Relaxed structures from a DFT study of CH2C(O)O adsorbed on Mo(111)

They can include metastable forms and reference structures, such as a clean host or a free molecule. Learned potentials proposed many of the starting structures, and made any amorphous part.

A slab (C2H2Mo84O2), relaxed in rev-vdW-DF2 with the first 42 atoms held:
90
Lattice="11.7814 0 0 -5.8907 10.203 0 0 0 25" pbc="T T F"
Mo 9.257 0.486 6
Mo 1.683 1.943 6
Mo 5.891 3.401 6
Mo -1.683 4.859 6
Mo 2.525 6.316 6
Mo 6.732 7.774 6
Mo -0.841 9.231 6
Mo 6.732 0.972 6.909
Mo -0.841 2.429 6.909
Mo 3.366 3.887 6.909
Mo 7.574 5.344 6.909
Mo 0 6.802 6.909
Mo 4.208 8.26 6.909
Mo -3.366 9.717 6.909
Mo 0 0 7.818
Mo 4.208 1.458 7.818
Mo 8.415 2.915 7.818
Mo 0.842 4.373 7.818
Mo 5.049 5.83 7.818
Mo -2.525 7.288 7.818
Mo 1.683 8.745 7.818
Mo 9.257 0.486 8.727
Mo 1.683 1.943 8.727
Mo 5.891 3.401 8.727
Mo -1.683 4.859 8.727
Mo 2.525 6.316 8.727
Mo 6.732 7.774 8.727
Mo -0.841 9.231 8.727
Mo 6.732 0.972 9.636
Mo -0.841 2.429 9.636
Mo 3.366 3.887 9.636
Mo 7.574 5.344 9.636
Mo 0 6.802 9.636
Mo 4.208 8.26 9.636
Mo -3.366 9.717 9.636
Mo 0 0 10.545
Mo 4.208 1.458 10.545
Mo 8.415 2.915 10.545
Mo 0.842 4.373 10.545
Mo 5.049 5.83 10.545
Mo -2.525 7.288 10.545
Mo 1.683 8.745 10.545
Mo 9.259 0.489 11.467
Mo 1.678 1.944 11.467
Mo 5.897 3.407 11.468
Mo -1.68 4.856 11.468
Mo 2.527 6.312 11.468
Mo 6.726 7.776 11.47
Mo -0.842 9.23 11.453
Mo 6.732 0.97 12.39
Mo -0.842 2.424 12.406
Mo 3.365 3.881 12.408
Mo 7.574 5.343 12.409
Mo 0.001 6.793 12.386
Mo 4.204 8.257 12.408
Mo -3.37 9.713 12.389
Mo 4.201 1.463 13.252
Mo 8.404 2.917 13.299
Mo 0.843 4.373 13.296
Mo 5.046 5.83 13.309
Mo -2.533 7.279 13.262
Mo 1.687 8.742 13.262
Mo 5.888 10.195 13.3
Mo -0.847 9.225 14.161
Mo 9.24 0.457 14.274
Mo 1.703 1.95 14.278
Mo 5.852 3.386 14.277
Mo -1.712 4.873 14.272
Mo 2.526 6.35 14.278
Mo 6.757 7.753 14.28
Mo 6.715 0.957 15.002
Mo -0.847 2.425 15.015
Mo 3.359 3.878 15.039
Mo 7.58 5.351 15.045
Mo -0.007 6.799 14.996
Mo 4.185 8.263 15.041
Mo -3.355 9.715 15.005
Mo 11.771 -0.001 15.736
Mo 8.407 2.909 15.736
Mo 0.836 4.362 15.737
Mo 5.043 5.825 15.748
Mo 4.22 1.368 15.818
Mo -2.464 7.346 15.837
Mo 1.575 8.755 15.838
O -1.682 8.174 17.528
O 0.44 8.914 17.526
C -0.839 9.172 17.622
C 4.584 0.309 17.822
H 3.588 0.367 18.282
H 5.33 0.974 18.28

A slab (C2H2Mo84O2), relaxed in rev-vdW-DF2 with the first 42 atoms held:
90
Lattice="11.7814 0 0 -5.8907 10.203 0 0 0 25" pbc="T T F"
Mo 9.257 0.486 6
Mo 1.683 1.943 6
Mo 5.891 3.401 6
Mo -1.683 4.859 6
Mo 2.525 6.316 6
Mo 6.732 7.774 6
Mo -0.841 9.231 6
Mo 6.732 0.972 6.909
Mo -0.841 2.429 6.909
Mo 3.366 3.887 6.909
Mo 7.574 5.344 6.909
Mo 0 6.802 6.909
Mo 4.208 8.26 6.909
Mo -3.366 9.717 6.909
Mo 0 0 7.818
Mo 4.208 1.458 7.818
Mo 8.415 2.915 7.818
Mo 0.842 4.373 7.818
Mo 5.049 5.83 7.818
Mo -2.525 7.288 7.818
Mo 1.683 8.745 7.818
Mo 9.257 0.486 8.727
Mo 1.683 1.943 8.727
Mo 5.891 3.401 8.727
Mo -1.683 4.859 8.727
Mo 2.525 6.316 8.727
Mo 6.732 7.774 8.727
Mo -0.841 9.231 8.727
Mo 6.732 0.972 9.636
Mo -0.841 2.429 9.636
Mo 3.366 3.887 9.636
Mo 7.574 5.344 9.636
Mo 0 6.802 9.636
Mo 4.208 8.26 9.636
Mo -3.366 9.717 9.636
Mo 0 0 10.545
Mo 4.208 1.458 10.545
Mo 8.415 2.915 10.545
Mo 0.842 4.373 10.545
Mo 5.049 5.83 10.545
Mo -2.525 7.288 10.545
Mo 1.683 8.745 10.545
Mo 9.261 0.488 11.472
Mo 1.684 1.944 11.469
Mo 5.892 3.398 11.471
Mo -1.687 4.86 11.469
Mo 2.528 6.315 11.462
Mo 6.729 7.777 11.462
Mo -0.846 9.229 11.468
Mo 0.001 6.797 12.339
Mo 6.737 0.958 12.409
Mo -0.833 2.429 12.409
Mo 3.363 3.881 12.395
Mo 7.578 5.341 12.398
Mo 4.202 8.261 12.393
Mo -3.367 9.711 12.398
Mo 11.774 0.007 13.301
Mo 4.208 1.46 13.302
Mo 8.413 2.904 13.307
Mo 0.835 4.397 13.272
Mo 5.05 5.826 13.294
Mo -2.526 7.284 13.295
Mo 1.665 8.718 13.273
Mo -1.67 4.842 14.242
Mo 2.517 6.312 14.209
Mo -0.828 9.23 14.241
Mo 9.22 0.456 14.275
Mo 1.662 1.978 14.274
Mo 5.895 3.393 14.274
Mo 6.731 7.773 14.257
Mo 6.737 0.921 15.047
Mo -0.823 2.453 15.044
Mo 3.339 3.896 15.017
Mo 7.581 5.349 15.024
Mo -0.058 6.803 15.043
Mo 4.177 8.255 15.011
Mo -3.368 9.711 15.018
Mo 4.193 1.455 15.737
Mo 8.411 2.904 15.743
Mo 5.063 5.834 15.738
Mo 5.884 10.195 15.739
Mo -2.558 7.29 15.786
Mo 0.916 4.429 15.883
Mo 1.721 8.652 15.881
C -0.815 6.947 17.312
C 0.605 6.676 17.498
O 1.007 5.43 17.664
H -1.437 6.121 17.699
O 1.437 7.686 17.662
H -1.088 7.945 17.701

A slab (C2H2Mo84O2), relaxed in rev-vdW-DF2 with the first 42 atoms held:
90
Lattice="11.7814 0 0 -5.8907 10.203 0 0 0 25" pbc="T T F"
Mo 9.257 0.486 6
Mo 1.683 1.943 6
Mo 5.891 3.401 6
Mo -1.683 4.859 6
Mo 2.525 6.316 6
Mo 6.732 7.774 6
Mo -0.841 9.231 6
Mo 6.732 0.972 6.909
Mo -0.841 2.429 6.909
Mo 3.366 3.887 6.909
Mo 7.574 5.344 6.909
Mo 0 6.802 6.909
Mo 4.208 8.26 6.909
Mo -3.366 9.717 6.909
Mo 0 0 7.818
Mo 4.208 1.458 7.818
Mo 8.415 2.915 7.818
Mo 0.842 4.373 7.818
Mo 5.049 5.83 7.818
Mo -2.525 7.288 7.818
Mo 1.683 8.745 7.818
Mo 9.257 0.486 8.727
Mo 1.683 1.943 8.727
Mo 5.891 3.401 8.727
Mo -1.683 4.859 8.727
Mo 2.525 6.316 8.727
Mo 6.732 7.774 8.727
Mo -0.841 9.231 8.727
Mo 6.732 0.972 9.636
Mo -0.841 2.429 9.636
Mo 3.366 3.887 9.636
Mo 7.574 5.344 9.636
Mo 0 6.802 9.636
Mo 4.208 8.26 9.636
Mo -3.366 9.717 9.636
Mo 0 0 10.545
Mo 4.208 1.458 10.545
Mo 8.415 2.915 10.545
Mo 0.842 4.373 10.545
Mo 5.049 5.83 10.545
Mo -2.525 7.288 10.545
Mo 1.683 8.745 10.545
Mo 9.252 0.483 11.464
Mo 1.685 1.948 11.463
Mo 5.888 3.4 11.468
Mo -1.681 4.86 11.466
Mo 2.529 6.318 11.469
Mo 6.734 7.768 11.467
Mo -0.844 9.233 11.47
Mo 6.731 0.97 12.401
Mo -0.846 2.416 12.351
Mo 3.361 3.888 12.401
Mo 7.569 5.33 12.403
Mo 0.001 6.792 12.4
Mo 4.212 8.258 12.395
Mo -3.376 9.71 12.402
Mo 11.768 0.008 13.263
Mo 4.206 1.453 13.302
Mo 8.428 2.904 13.277
Mo 0.832 4.364 13.293
Mo 5.051 5.829 13.301
Mo -2.535 7.291 13.303
Mo 1.673 8.741 13.299
Mo 9.251 0.486 14.226
Mo 1.673 1.929 14.226
Mo -1.707 4.845 14.22
Mo 5.915 3.391 14.273
Mo 2.511 6.303 14.273
Mo 6.721 7.795 14.277
Mo -0.859 9.226 14.274
Mo 6.749 0.985 15.026
Mo -0.822 2.426 15.024
Mo 3.344 3.886 15.024
Mo 7.579 5.307 15.033
Mo -0.005 6.772 15.023
Mo 4.214 8.283 15.025
Mo -3.413 9.725 15.039
Mo 4.198 1.454 15.738
Mo 5.04 5.832 15.74
Mo -2.541 7.287 15.74
Mo 1.667 8.726 15.738
Mo 0.825 4.371 15.801
Mo 8.423 2.865 15.865
Mo 5.823 10.198 15.855
O -0.304 3.148 17.099
C -1.103 2.181 17.557
O 9.4 2.454 17.635
C -0.525 0.92 17.906
H 0.513 0.984 18.264
H 10.607 0.25 18.478

A slab (C2H2Mo84O2), relaxed in rev-vdW-DF2 with the first 42 atoms held:
90
Lattice="11.7814 0 0 -5.8907 10.203 0 0 0 25" pbc="T T F"
Mo 9.257 0.486 6
Mo 1.683 1.943 6
Mo 5.891 3.401 6
Mo -1.683 4.859 6
Mo 2.525 6.316 6
Mo 6.732 7.774 6
Mo -0.841 9.231 6
Mo 6.732 0.972 6.909
Mo -0.841 2.429 6.909
Mo 3.366 3.887 6.909
Mo 7.574 5.344 6.909
Mo 0 6.802 6.909
Mo 4.208 8.26 6.909
Mo -3.366 9.717 6.909
Mo 0 0 7.818
Mo 4.208 1.458 7.818
Mo 8.415 2.915 7.818
Mo 0.842 4.373 7.818
Mo 5.049 5.83 7.818
Mo -2.525 7.288 7.818
Mo 1.683 8.745 7.818
Mo 9.257 0.486 8.727
Mo 1.683 1.943 8.727
Mo 5.891 3.401 8.727
Mo -1.683 4.859 8.727
Mo 2.525 6.316 8.727
Mo 6.732 7.774 8.727
Mo -0.841 9.231 8.727
Mo 6.732 0.972 9.636
Mo -0.841 2.429 9.636
Mo 3.366 3.887 9.636
Mo 7.574 5.344 9.636
Mo 0 6.802 9.636
Mo 4.208 8.26 9.636
Mo -3.366 9.717 9.636
Mo 0 0 10.545
Mo 4.208 1.458 10.545
Mo 8.415 2.915 10.545
Mo 0.842 4.373 10.545
Mo 5.049 5.83 10.545
Mo -2.525 7.288 10.545
Mo 1.683 8.745 10.545
Mo 9.264 0.484 11.47
Mo 1.679 1.942 11.472
Mo 5.884 3.4 11.466
Mo -1.682 4.852 11.455
Mo 2.528 6.319 11.463
Mo 6.729 7.782 11.472
Mo -0.84 9.233 11.466
Mo 6.73 0.964 12.4
Mo -0.844 2.408 12.395
Mo 3.361 3.884 12.4
Mo 7.571 5.338 12.386
Mo 0.002 6.796 12.38
Mo 4.212 8.267 12.401
Mo -3.372 9.71 12.413
Mo -0.005 0.027 13.322
Mo 4.194 1.447 13.303
Mo 8.405 2.896 13.261
Mo 0.842 4.361 13.283
Mo 5.056 5.831 13.289
Mo -2.528 7.285 13.27
Mo 1.676 8.749 13.293
Mo -1.697 4.832 14.142
Mo 9.241 0.528 14.296
Mo 1.664 1.976 14.292
Mo 5.896 3.381 14.264
Mo 2.543 6.315 14.26
Mo 6.757 7.791 14.284
Mo -0.884 9.203 14.273
Mo 6.708 0.955 15.026
Mo 3.367 3.9 15.023
Mo 7.58 5.343 14.997
Mo 0.001 6.79 14.989
Mo 4.213 8.269 15.016
Mo -0.862 2.462 15.126
Mo -3.369 9.702 15.052
Mo 4.191 1.445 15.745
Mo 5.045 5.837 15.734
Mo 1.686 8.729 15.734
Mo 8.311 2.899 15.82
Mo 0.852 4.451 15.768
Mo -2.469 7.112 15.833
Mo 5.891 10.172 15.767
O -0.686 3.822 17.091
C -1.796 4.424 17.487
O 8.942 3.651 17.609
C -1.882 5.834 17.734
H -0.933 6.298 18.031
H -2.723 6.089 18.396
